Relaxed crystal structures

KTi3Nb2N6 (P-3m1), relaxed in r2SCAN:
{"group": "P-3m1", "cell": {"a": 3.074, "c": 16.157}, "sites": [["K", "1a", 0, 0, 0], ["N", "2d", "1/3", "2/3", 0.1286], ["Nb", "2d", "2/3", "1/3", 0.1963], ["N", "2c", 0, 0, 0.2779], ["Ti", "2d", "1/3", "2/3", 0.3506], ["N", "2d", "2/3", "1/3", 0.4261], ["Ti", "1b", 0, 0, 0.5]]}

CsTi9Nb6N18 (P-31m), relaxed in r2SCAN:
{"group": "P-31m", "cell": {"a": 5.315, "c": 17.216}, "sites": [["Cs", "1a", 0, 0, 0], ["N", "6k", 0.3302, 0, 0.1558], ["Nb", "6k", 0.6618, 0, 0.2122], ["N", "2e", 0, 0, 0.2909], ["N", "4h", "1/3", "2/3", 0.2908], ["Ti", "6k", 0.3348, 0, 0.361], ["N", "6k", 0.6672, 0, 0.4308], ["Ti", "1b", 0, 0, 0.5], ["Ti", "2d", "1/3", "2/3", 0.5]]}

CsTi24N27 (P-31m), relaxed in r2SCAN:
{"group": "P-31m", "cell": {"a": 5.2, "c": 24.564}, "sites": [["Cs", "1a", 0, 0, 0], ["N", "6k", 0.3321, 0, 0.1114], ["Ti", "6k", 0.6657, 0, 0.1447], ["N", "2e", 0, 0, 0.2045], ["N", "4h", "1/3", "2/3", 0.2044], ["Ti", "6k", 0.3332, 0, 0.252], ["N", "6k", 0.6667, 0, 0.3013], ["Ti", "2e", 0, 0, 0.3507], ["Ti", "4h", "1/3", "2/3", 0.3507], ["N", "6k", 0.3333, 0, 0.401], ["Ti", "6k", 0.6667, 0, 0.4507], ["N", "1b", 0, 0, 0.5], ["N", "2d", "1/3", "2/3", 0.5]]}

CsTi20N24 (P-3m1), relaxed in r2SCAN:
{"group": "P-3m1", "cell": {"a": 6.017, "c": 17.304}, "sites": [["Cs", "1a", 0, 0, 0], ["N", "6i", 0.1659, 0.8341, 0.1605], ["N", "2d", "2/3", "1/3", 0.1613], ["Ti", "6i", 0.8329, 0.1671, 0.2073], ["Ti", "2d", "1/3", "2/3", 0.2054], ["N", "2c", 0, 0, 0.2928], ["N", "6i", 0.4998, 0.5002, 0.2925], ["Ti", "6i", 0.1668, 0.8332, 0.3593], ["Ti", "2d", "2/3", "1/3", 0.3596], ["N", "6i", 0.8334, 0.1666, 0.4291], ["N", "2d", "1/3", "2/3", 0.4291], ["Ti", "1b", 0, 0, 0.5], ["Ti", "3f", 0.5, 0, 0.5]]}

CsTi15N18 (P-31m), relaxed in r2SCAN:
{"group": "P-31m", "cell": {"a": 5.211, "c": 17.219}, "sites": [["Cs", "1a", 0, 0, 0], ["N", "6k", 0.3321, 0, 0.1588], ["Ti", "6k", 0.6657, 0, 0.2061], ["N", "2e", 0, 0, 0.2915], ["N", "4h", "1/3", "2/3", 0.2912], ["Ti", "6k", 0.3332, 0, 0.3592], ["N", "6k", 0.6667, 0, 0.4287], ["Ti", "1b", 0, 0, 0.5], ["Ti", "2d", "1/3", "2/3", 0.5]]}

BaTi16N20 (R-3m), relaxed in r2SCAN:
{"group": "R-3m", "cell": {"a": 6.004, "c": 41.885}, "sites": [["Ba", "3a", 0, 0, 0], ["N", "18h", 0.1644, 0.8356, 0.0546], ["N", "6c", 0, 0, 0.7223], ["Ti", "18h", 0.832, 0.168, 0.0757], ["Ti", "6c", 0, 0, 0.4067], ["N", "6c", 0, 0, 0.1096], ["N", "18h", 0.4994, 0.5006, 0.1092], ["Ti", "18h", 0.167, 0.833, 0.1377], ["Ti", "6c", 0, 0, 0.8047], ["N", "3b", 0, 0, 0.5], ["N", "9d", 0.5, 0, 0.5]]}
